Relaxed structures: Cmcm ZrGe2(001) on Fm-3m Au(111)

3 cells of ZrGe2(001) on 12 of Au(111), with [110] along [2-31]; the film is strained by +4.2% and −2.5% in the plane and −0.5% along its normal. The learned potential PET-MAD placed the film on the substrate, for up to three pairs of terminations. DFT then relaxed up to 6 Å on each side of the interface, with the rest of the substrate held and the rest of the film rigid, and the same atoms of each slab alone.

The interface (60 Au, 42 Ge and 21 Zr atoms), relaxed in r2SCAN+rVV10:
123
Lattice="-1.4537 7.5535 0 -11.6294 0 0 0 0 38.4" pbc="T T F"
Au -11.628 1.676 7.597
Au -8.721 1.676 7.597
Au -5.813 1.676 7.597
Au -2.906 1.676 7.597
Au -10.174 4.194 7.597
Au -7.267 4.194 7.597
Au -4.359 4.194 7.597
Au -1.452 4.194 7.597
Au -11.628 6.712 7.597
Au -8.721 6.712 7.597
Au -5.813 6.712 7.597
Au -2.906 6.712 7.597
Au -10.176 2.514 10.025
Au -7.268 2.514 10.025
Au -4.361 2.514 10.025
Au -1.454 2.514 10.025
Au -11.629 5.032 10.025
Au -8.722 5.032 10.025
Au -5.814 5.032 10.025
Au -2.907 5.032 10.025
Au -10.176 7.55 10.025
Au -7.268 7.55 10.025
Au -4.361 7.55 10.025
Au -1.453 7.55 10.025
Au -10.176 0.839 12.396
Au -7.268 0.839 12.396
Au -4.361 0.839 12.396
Au -1.454 0.839 12.396
Au -11.629 3.357 12.396
Au -8.722 3.357 12.396
Au -5.815 3.357 12.396
Au -2.907 3.357 12.396
Au -10.176 5.875 12.396
Au -7.268 5.875 12.396
Au -4.361 5.875 12.396
Au -1.454 5.875 12.396
Au -8.732 1.656 14.743
Au -5.806 1.687 14.745
Au -2.897 1.691 14.748
Au -7.259 4.151 14.743
Au -8.724 6.644 14.661
Au -5.795 6.701 14.714
Au -11.67 1.688 14.765
Au -10.23 4.196 14.75
Au -4.305 4.234 14.76
Au -1.48 4.273 14.784
Au -11.67 6.704 14.78
Au -2.928 6.719 14.926
Au -10.12 7.453 17.026
Au -7.313 7.455 16.99
Au -10.104 2.529 17.096
Au -4.43 2.615 17.117
Au -1.548 2.694 17.112
Au -8.688 4.922 17.109
Au -5.802 5.025 17.078
Au -11.589 0.138 17.214
Au -3 0.172 17.225
Au -7.245 2.398 17.228
Au -11.647 5.02 17.284
Au -3.051 5.284 18.033
Ge -5.139 6.347 19.311
Ge -8.92 6.405 19.267
Ge -3.273 3.187 19.436
Ge -11.139 3.321 19.377
Ge -12.694 6.352 19.358
Zr -9.321 1.117 19.502
Zr -5.343 1.135 19.499
Zr -1.475 1.08 19.526
Ge -7.173 3.357 19.525
Ge -9.129 3.367 21.208
Ge -5.187 3.377 21.23
Zr -10.891 5.548 21.246
Zr -7.03 5.556 21.23
Ge -3.422 0.436 21.315
Ge -11.208 0.47 21.348
Ge -7.321 0.498 21.276
Ge -1.344 3.364 21.253
Zr -3.139 5.54 21.252
Ge -11.058 3.341 23.127
Ge -7.187 3.345 23.107
Ge -3.298 3.345 23.132
Ge -12.821 6.224 23.135
Ge -5.065 6.234 23.136
Ge -8.938 6.265 23.122
Zr -9.232 1.179 23.168
Zr -5.352 1.182 23.159
Zr -1.485 1.182 23.184
Ge -11.193 0.449 25.023
Ge -7.316 0.449 25.023
Ge -3.44 0.449 25.023
Ge -9.086 3.358 25.023
Ge -5.209 3.358 25.023
Ge -1.333 3.358 25.023
Zr -10.906 5.536 25.023
Zr -7.03 5.536 25.023
Zr -3.154 5.536 25.023
Zr -9.231 1.198 26.85
Zr -5.354 1.198 26.85
Zr -1.478 1.198 26.85
Ge -11.056 3.367 26.899
Ge -7.179 3.367 26.899
Ge -3.303 3.367 26.899
Ge -8.949 6.22 26.899
Ge -5.073 6.22 26.899
Ge -1.196 6.22 26.899
Ge -11.19 0.448 28.696
Ge -7.313 0.448 28.696
Ge -3.437 0.448 28.696
Zr -10.895 5.563 28.839
Zr -7.018 5.563 28.839
Zr -3.142 5.563 28.839
Ge -9.092 3.365 28.872
Ge -5.216 3.365 28.872
Ge -1.34 3.365 28.872
Zr -9.236 1.107 30.502
Zr -5.359 1.107 30.502
Zr -1.483 1.107 30.502
Ge -11.054 3.288 30.62
Ge -7.178 3.288 30.62
Ge -3.301 3.288 30.62
Ge -12.714 6.604 30.782
Ge -8.837 6.604 30.782
Ge -4.961 6.604 30.782

The strained slab of Cmcm ZrGe2(001) alone (42 Ge and 21 Zr atoms), relaxed in r2SCAN+rVV10:
63
Lattice="-1.4537 7.5535 0 -11.6294 0 0 0 0 25.6" pbc="T T F"
Ge -12.743 6.582 7.068
Ge -8.867 6.582 7.068
Ge -4.99 6.582 7.068
Ge -11.072 3.279 7.184
Ge -7.196 3.279 7.184
Ge -3.32 3.279 7.184
Zr -9.268 1.071 7.302
Zr -5.392 1.071 7.302
Zr -1.515 1.071 7.302
Ge -9.108 3.367 8.922
Ge -5.231 3.367 8.922
Ge -1.355 3.367 8.922
Zr -10.9 5.549 8.958
Zr -7.023 5.549 8.958
Zr -3.147 5.549 8.958
Ge -11.217 0.47 9.111
Ge -7.34 0.47 9.111
Ge -3.464 0.47 9.111
Ge -11.056 3.349 10.9
Ge -7.18 3.349 10.9
Ge -3.303 3.349 10.9
Ge -12.824 6.227 10.899
Ge -8.947 6.227 10.899
Ge -5.071 6.227 10.899
Zr -9.249 1.168 10.952
Zr -5.373 1.168 10.952
Zr -1.496 1.168 10.952
Ge -11.203 0.441 12.802
Ge -7.327 0.441 12.802
Ge -3.45 0.441 12.802
Ge -9.096 3.351 12.802
Ge -5.22 3.351 12.802
Ge -1.343 3.351 12.802
Zr -10.917 5.528 12.802
Zr -7.04 5.528 12.802
Zr -3.164 5.528 12.802
Zr -9.241 1.191 14.629
Zr -5.365 1.191 14.629
Zr -1.488 1.191 14.629
Ge -11.066 3.36 14.678
Ge -7.19 3.36 14.678
Ge -3.313 3.36 14.678
Ge -8.96 6.213 14.678
Ge -5.083 6.213 14.678
Ge -1.207 6.213 14.678
Ge -11.2 0.44 16.474
Ge -7.323 0.44 16.474
Ge -3.447 0.44 16.474
Zr -10.905 5.555 16.618
Zr -7.029 5.555 16.618
Zr -3.152 5.555 16.618
Ge -9.103 3.358 16.651
Ge -5.226 3.358 16.651
Ge -1.35 3.358 16.651
Zr -9.246 1.099 18.281
Zr -5.37 1.099 18.281
Zr -1.493 1.099 18.281
Ge -11.065 3.28 18.399
Ge -7.188 3.28 18.399
Ge -3.312 3.28 18.399
Ge -12.724 6.596 18.561
Ge -8.847 6.596 18.561
Ge -4.971 6.596 18.561
